Relaxed point defects in AlOsRu6Ti6 (R-3m)

Each is one defect in a periodic cell, named by the atoms that it adds and removes. Nearby atoms may have rearranged, and its site needn't be the most stable one. Unless it was free, the lattice is the bulk crystal's, which may come from another functional.

One Ti vacancy (Al7Os7Ru42Ti41), relaxed in r2SCAN:
97
Lattice="10.8075 -3.7438 0 -8.646 -7.4877 0 6.4845 6.2397 -12.3642" pbc="T T T"
Al -2.163 -1.249 -12.356
Al 2.164 -1.247 -12.361
Al 6.483 -1.247 -12.361
Al 10.81 -1.246 -12.36
Al 8.646 2.494 -12.36
Ru 0.005 -2.497 -11.452
Ru 4.326 -2.499 -11.452
Ru 8.646 -2.49 -11.452
Ru 2.159 1.247 -11.452
Ru 10.808 1.248 -11.453
Ru 6.485 1.253 -11.452
Ru 15.126 1.245 -11.45
Ti 2.151 -3.733 -10.669
Ti 6.494 -3.748 -10.678
Ti -0.008 -0.006 -10.676
Ti 4.323 0.001 -10.674
Ti 8.643 -0.014 -10.669
Ti 12.984 0.005 -10.67
Ti 6.482 3.755 -10.678
Ru 4.327 -4.999 -9.706
Ru 8.646 -4.991 -9.729
Ru 2.16 -1.253 -9.703
Ru 6.49 -1.246 -9.704
Ru 10.799 -1.248 -9.705
Ru 4.319 2.5 -9.704
Ru 8.65 2.503 -9.705
Ti 4.347 -2.509 -8.863
Ti 2.138 1.234 -8.862
Ti 10.808 1.248 -8.871
Ti 6.484 1.276 -8.862
Ti 6.548 -6.202 -8.822
Ti 8.646 -2.57 -8.82
Ti -0.065 -2.459 -8.82
Ru -2.161 -3.756 -7.962
Ru 2.166 -3.746 -7.965
Ru 6.473 -3.737 -7.962
Ru 0.011 0.007 -7.962
Ru 4.323 0 -7.953
Ru 8.646 0.006 -7.965
Ru 12.964 -0.003 -7.965
Ti -0.005 -4.982 -7.077
Ti 4.333 -4.992 -7.077
Ti 2.153 -1.253 -7.08
Ti 6.494 -1.253 -7.081
Ti 10.802 -1.257 -7.076
Ti 4.322 2.508 -7.081
Os 6.465 -6.251 -6.175
Os 2.162 -6.24 -6.185
Os 0.021 -2.507 -6.175
Os 4.323 -2.496 -6.177
Os 8.645 -2.473 -6.175
Os 2.162 1.248 -6.176
Os 6.484 1.248 -6.177
Ti 4.341 -7.479 -5.294
Ti 6.542 -3.776 -5.34
Ti -2.162 -3.679 -5.339
Ti 2.143 -3.734 -5.294
Ti -0.056 -0.034 -5.339
Ti 4.323 0 -5.288
Ti 8.646 -0.021 -5.294
Ru -4.317 -4.995 -4.404
Ru -0.005 -4.993 -4.404
Ru 4.325 -4.987 -4.403
Ru 8.646 -4.992 -4.391
Ru 6.479 -1.252 -4.404
Ru 10.811 -1.253 -4.403
Ru 2.161 -1.242 -4.403
Ti -2.158 -6.225 -3.509
Ti 2.162 -6.241 -3.503
Ti 6.492 -6.233 -3.507
Ti -0.008 -2.493 -3.505
Ti 4.334 -2.506 -3.508
Ti 8.649 -2.505 -3.506
Ti 2.146 1.242 -3.507
Ru -0.001 -7.492 -2.66
Ru 4.326 -7.487 -2.659
Ru -2.161 -3.749 -2.662
Ru 2.159 -3.741 -2.659
Ru 6.481 -3.742 -2.661
Ru 0.004 0.002 -2.658
Ru 4.323 0 -2.659
Ti 2.161 -8.736 -1.673
Ti -4.325 -4.993 -1.682
Ti 0 -4.992 -1.679
Ti 4.324 -4.992 -1.678
Ti 8.646 -4.992 -1.693
Ti 2.165 -1.249 -1.676
Ti 6.483 -1.245 -1.682
Ru -6.484 -6.239 -0.907
Ru -2.161 -6.24 -0.909
Ru 2.161 -6.239 -0.91
Ru 6.484 -6.24 -0.912
Ru 0 -2.497 -0.91
Ru 4.324 -2.496 -0.909
Ru 8.646 -2.496 -0.91
Al -2.163 -3.743 -0.001
Al 6.484 -3.744 0

One Ru vacancy (Al7Os7Ru41Ti42), relaxed in r2SCAN:
97
Lattice="10.8075 -3.7438 0 -8.646 -7.4877 0 6.4845 6.2397 -12.3642" pbc="T T T"
Al 2.161 -1.248 -12.359
Al 6.485 -1.247 -12.357
Al 10.806 -1.249 -12.356
Al 4.323 2.501 -12.361
Al 8.647 2.495 -12.356
Al 12.974 2.493 -12.361
Al 17.287 2.493 -12.361
Ru -0.012 -2.494 -11.454
Ru 4.327 -2.508 -11.454
Ru 8.642 -2.505 -11.454
Ru 10.818 1.249 -11.455
Ru 2.169 1.257 -11.454
Ru 6.479 1.256 -11.455
Ti 6.484 -3.826 -10.717
Ti 2.152 -3.742 -10.683
Ti 0.005 0.006 -10.683
Ti 4.325 -0.009 -10.684
Ti 8.646 -0.001 -10.682
Ti 13.04 0.041 -10.717
Ti 6.414 3.785 -10.717
Ru 4.33 -4.997 -9.699
Ru 8.639 -4.995 -9.698
Ru 6.485 -1.266 -9.706
Ru 2.161 -1.248 -9.701
Ru 10.822 -1.239 -9.705
Ru 4.324 2.503 -9.7
Ru 8.63 2.504 -9.705
Ti 6.485 -6.239 -8.895
Ti -0.009 -2.501 -8.873
Ti 4.331 -2.5 -8.874
Ti 8.639 -2.499 -8.874
Ti 10.813 1.243 -8.875
Ti 2.162 1.256 -8.874
Ti 6.485 1.255 -8.875
Ru -2.166 -3.741 -7.961
Ru 2.154 -3.741 -7.955
Ru 6.486 -3.749 -7.961
Ru 0.004 0.004 -7.953
Ru 4.325 -0.007 -7.956
Ru 8.646 -0.001 -7.961
Ru 12.974 0.003 -7.963
Ti -0.005 -4.99 -7.083
Ti 4.324 -4.992 -7.076
Ti 8.645 -4.992 -7.072
Ti 6.485 -1.252 -7.083
Ti 2.16 -1.248 -7.081
Ti 10.81 -1.247 -7.083
Ti 4.324 2.497 -7.076
Os 2.161 -6.239 -6.186
Os 6.487 -6.239 -6.19
Os -0.004 -2.493 -6.177
Os 4.324 -2.498 -6.181
Os 8.647 -2.498 -6.18
Os 2.163 1.248 -6.181
Os 6.484 1.248 -6.184
Ti 4.324 -7.487 -5.29
Ti -2.162 -3.741 -5.284
Ti 2.159 -3.742 -5.285
Ti 6.488 -3.744 -5.284
Ti -0.001 -0.001 -5.279
Ti 4.324 -0.002 -5.285
Ti 8.645 -0.002 -5.288
Ru -4.322 -4.989 -4.409
Ru -0.002 -4.989 -4.411
Ru 4.328 -4.993 -4.412
Ru 8.645 -4.992 -4.38
Ru 10.806 -1.25 -4.411
Ru 2.16 -1.248 -4.406
Ru 6.486 -1.249 -4.408
Ti -2.162 -6.236 -3.498
Ti 2.161 -6.24 -3.501
Ti 6.493 -6.234 -3.484
Ti -0.009 -2.492 -3.482
Ti 4.327 -2.497 -3.497
Ti 8.647 -2.505 -3.483
Ti 2.159 1.246 -3.497
Ru 0.001 -7.478 -2.671
Ru 4.315 -7.491 -2.671
Ru 2.17 -3.749 -2.67
Ru 4.324 0.001 -2.663
Ru -2.162 -3.741 -2.645
Ru 6.488 -3.745 -2.645
Ru -0.003 -0.001 -2.644
Ti 2.166 -8.73 -1.682
Ti -4.325 -4.997 -1.682
Ti 0.002 -4.998 -1.682
Ti 4.317 -4.99 -1.682
Ti 2.167 -1.247 -1.682
Ti 6.481 -1.243 -1.683
Ti 8.646 -4.992 -1.549
Ru -6.485 -6.24 -0.91
Ru -2.162 -6.239 -0.91
Ru 2.162 -6.24 -0.908
Ru 6.472 -6.248 -0.916
Ru 0.013 -2.503 -0.915
Ru 4.323 -2.496 -0.909
Ru 8.646 -2.48 -0.916

One Os vacancy (Al7Os6Ru42Ti42), relaxed in r2SCAN:
97
Lattice="10.8075 -3.7438 0 -8.646 -7.4877 0 6.4845 6.2397 -12.3642" pbc="T T T"
Al -2.162 -1.248 -12.36
Al 2.163 -1.249 -12.363
Ru 0.002 -2.497 -11.451
Ru 4.324 -2.495 -11.452
Ru 8.642 -2.498 -11.453
Ru 2.16 1.249 -11.452
Ru 10.812 1.244 -11.454
Ru 6.484 1.252 -11.453
Ru 15.129 1.248 -11.439
Ti 2.166 -3.747 -10.68
Ti 6.483 -3.748 -10.683
Ti -0.004 -0.003 -10.68
Ti 4.323 0.005 -10.681
Ti 8.646 -0.001 -10.683
Ti 12.973 0 -10.685
Ti 6.482 3.746 -10.684
Ru 4.328 -4.994 -9.695
Ru 8.641 -4.996 -9.695
Ru 10.801 -1.254 -9.703
Ru 2.162 -1.248 -9.697
Ru 6.483 -1.24 -9.702
Ru 4.322 2.502 -9.695
Ru 8.655 2.492 -9.703
Ti -0.001 -2.495 -8.864
Ti 4.322 -2.498 -8.865
Ti 8.645 -2.5 -8.866
Ti 2.164 1.248 -8.864
Ti 10.812 1.25 -8.866
Ti 6.481 1.25 -8.866
Ti 6.485 -6.24 -8.822
Ru 2.175 -3.751 -7.95
Ru -2.159 -3.746 -7.958
Ru 6.484 -3.74 -7.957
Ru -0.013 -0.008 -7.95
Ru 4.323 0.015 -7.95
Ru 8.646 0 -7.955
Ru 12.966 -0.001 -7.958
Ti 0.003 -4.993 -7.073
Ti 4.376 -5.022 -7.058
Ti 8.594 -5.023 -7.058
Ti 2.161 -1.247 -7.075
Ti 6.483 -1.245 -7.073
Ti 10.805 -1.25 -7.073
Ti 4.322 2.558 -7.058
Os 2.169 -6.239 -6.182
Os -0.008 -2.497 -6.183
Os 4.328 -2.502 -6.182
Os 8.643 -2.504 -6.182
Os 2.165 1.256 -6.183
Os 6.48 1.254 -6.182
Ti 4.375 -7.457 -5.306
Ti 6.485 -3.806 -5.306
Ti -2.214 -3.714 -5.306
Ti 2.159 -3.743 -5.291
Ti 0.002 0.002 -5.291
Ti 4.324 -0.003 -5.292
Ti 8.646 -0.001 -5.289
Ru -4.323 -4.995 -4.407
Ru -0.013 -4.984 -4.414
Ru 4.32 -4.989 -4.407
Ru 8.649 -4.99 -4.407
Ru 6.485 -1.263 -4.414
Ru 2.162 -1.248 -4.409
Ru 10.82 -1.24 -4.414
Ti -2.16 -6.238 -3.5
Ti 2.162 -6.241 -3.5
Ti 6.484 -6.24 -3.542
Ti -0.004 -2.498 -3.499
Ti 4.327 -2.498 -3.499
Ti 8.644 -2.496 -3.5
Ti 2.162 1.252 -3.499
Ru 0 -7.488 -2.668
Ru 4.328 -7.483 -2.669
Ru -2.167 -3.741 -2.669
Ru 2.153 -3.74 -2.661
Ru 6.485 -3.75 -2.669
Ru 0.007 0.006 -2.661
Ru 4.325 -0.008 -2.662
Ti 2.166 -8.733 -1.684
Ti -4.321 -4.988 -1.681
Ti -0.005 -4.989 -1.684
Ti 4.326 -4.994 -1.681
Ti 8.642 -4.992 -1.679
Ti 6.484 -1.253 -1.684
Ti 2.162 -1.247 -1.681
Ru -6.481 -6.238 -0.911
Ru -2.162 -6.241 -0.912
Ru 2.16 -6.238 -0.913
Ru 6.486 -6.239 -0.925
Ru -0.005 -2.492 -0.911
Ru 4.323 -2.5 -0.911
Ru 8.647 -2.497 -0.912
Al -0.001 -7.487 -0.002
Al 4.323 -7.488 -0.005
Al -2.164 -3.743 0
Al 2.161 -3.744 0
Al 6.487 -3.744 0

One Al vacancy (Al6Os7Ru42Ti42), relaxed in r2SCAN:
97
Lattice="10.8075 -3.7438 0 -8.646 -7.4877 0 6.4845 6.2397 -12.3642" pbc="T T T"
Al 10.808 -1.245 -12.362
Al 8.649 2.493 -12.362
Al 12.965 2.495 -12.363
Ru 10.807 1.248 -11.454
Ru 0.009 -2.5 -11.449
Ru 4.32 -2.495 -11.45
Ru 8.644 -2.487 -11.448
Ru 6.486 1.245 -11.449
Ru 15.123 1.243 -11.449
Ru 2.164 1.25 -11.449
Ti 6.507 -3.758 -10.715
Ti 2.14 -3.732 -10.695
Ti -0.024 -0.013 -10.715
Ti 4.323 0 -10.683
Ti 8.646 -0.025 -10.694
Ti 12.99 0.012 -10.695
Ti 6.485 3.77 -10.715
Ru 4.32 -4.988 -9.702
Ru 8.646 -4.992 -9.702
Ru 6.479 -1.25 -9.701
Ru 2.163 -1.242 -9.701
Ru 10.812 -1.248 -9.701
Ru 4.328 2.492 -9.701
Ru 8.644 2.491 -9.702
Ti 6.493 -6.234 -8.886
Ti -0.01 -2.491 -8.886
Ti 4.325 -2.501 -8.876
Ti 8.648 -2.507 -8.885
Ti 2.154 1.248 -8.876
Ti 10.807 1.247 -8.877
Ti 6.489 1.253 -8.877
Ru -2.161 -3.749 -7.959
Ru 2.159 -3.742 -7.956
Ru 6.481 -3.742 -7.959
Ru 0.004 0.003 -7.958
Ru 4.323 0 -7.953
Ru 8.646 -0.004 -7.956
Ru 12.971 0.001 -7.956
Ti 0.001 -4.991 -7.081
Ti 4.323 -4.993 -7.082
Ti 8.649 -4.989 -7.101
Ti 10.807 -1.251 -7.078
Ti 2.158 -1.247 -7.078
Ti 6.486 -1.247 -7.081
Ti 4.321 2.497 -7.081
Os 2.161 -6.239 -6.184
Os 6.485 -6.24 -6.187
Os -0.001 -2.495 -6.182
Os 4.323 -2.496 -6.182
Os 8.647 -2.497 -6.182
Os 2.161 1.248 -6.177
Os 6.485 1.248 -6.18
Ti 4.325 -7.488 -5.283
Ti -2.161 -3.741 -5.287
Ti 2.16 -3.744 -5.283
Ti 6.488 -3.744 -5.286
Ti -0.003 -0.003 -5.264
Ti 4.323 0.001 -5.283
Ti 8.645 -0.001 -5.283
Ru -4.325 -4.993 -4.408
Ru 0 -4.988 -4.408
Ru 4.323 -4.992 -4.412
Ru 8.642 -4.994 -4.406
Ru 2.165 -1.25 -4.405
Ru 6.487 -1.25 -4.408
Ru 10.807 -1.243 -4.405
Ti -2.161 -6.239 -3.487
Ti 2.157 -6.245 -3.487
Ti 6.492 -6.24 -3.488
Ti -0.002 -2.485 -3.479
Ti 4.321 -2.49 -3.488
Ti 8.656 -2.501 -3.479
Ti 2.153 1.242 -3.478
Ru 0.002 -7.483 -2.662
Ru 4.318 -7.484 -2.663
Ru -2.166 -3.743 -2.663
Ru 2.167 -3.741 -2.664
Ru 6.483 -3.75 -2.663
Ru 0 0 -2.663
Ru 4.326 -0.004 -2.662
Ti -4.344 -5.004 -1.669
Ti 0 -4.967 -1.67
Ti 4.323 -4.992 -1.681
Ti 6.506 -1.26 -1.67
Ti 2.161 -8.762 -1.649
Ti 8.67 -4.979 -1.65
Ti 2.139 -1.233 -1.65
Ru -6.477 -6.235 -0.915
Ru -2.161 -6.24 -0.911
Ru 2.16 -6.236 -0.915
Ru 6.482 -6.242 -0.915
Ru 0.002 -2.505 -0.916
Ru 4.326 -2.497 -0.915
Ru 8.637 -2.492 -0.915
Al -4.319 -7.487 -0.002
Al -0.003 -7.485 -0.002
Al -2.162 -3.747 -0.002
